Relaxed crystal structures

Cu3InSe4 (I-42m), relaxed in PBEsol:
{"group": "I-42m", "cell": {"a": 5.605, "c": 11.073}, "sites": [["Cu", "2a", 0, 0, 0], ["Cu", "4d", 0, 0.5, 0.25], ["In", "2b", 0, 0, 0.5], ["Se", "8i", 0.2697, 0.2697, 0.3654]]}

Cu3InSe4 (P-4m2), relaxed in PBEsol:
{"group": "P-4m2", "cell": {"a": 3.965, "c": 11.096}, "sites": [["In", "1a", 0, 0, 0], ["Cu", "2f", 0.5, 0.5, 0.2712], ["Cu", "1d", 0, 0, 0.5], ["Se", "2g", 0, 0.5, 0.1522], ["Se", "2g", 0, 0.5, 0.6136]]}

Cu3InS4 (P-4m2), relaxed in PBEsol:
{"group": "P-4m2", "cell": {"a": 3.76, "c": 10.605}, "sites": [["In", "1a", 0, 0, 0], ["Cu", "2f", 0.5, 0.5, 0.2724], ["Cu", "1d", 0, 0, 0.5], ["S", "2g", 0, 0.5, 0.1514], ["S", "2g", 0, 0.5, 0.6138]]}

Cu3GaSe4 (P-4m2), relaxed in PBEsol:
{"group": "P-4m2", "cell": {"a": 3.859, "c": 11.053}, "sites": [["Ga", "1a", 0, 0, 0], ["Cu", "2f", 0.5, 0.5, 0.2598], ["Cu", "1d", 0, 0, 0.5], ["Se", "2g", 0, 0.5, 0.1348], ["Se", "2g", 0, 0.5, 0.6201]]}
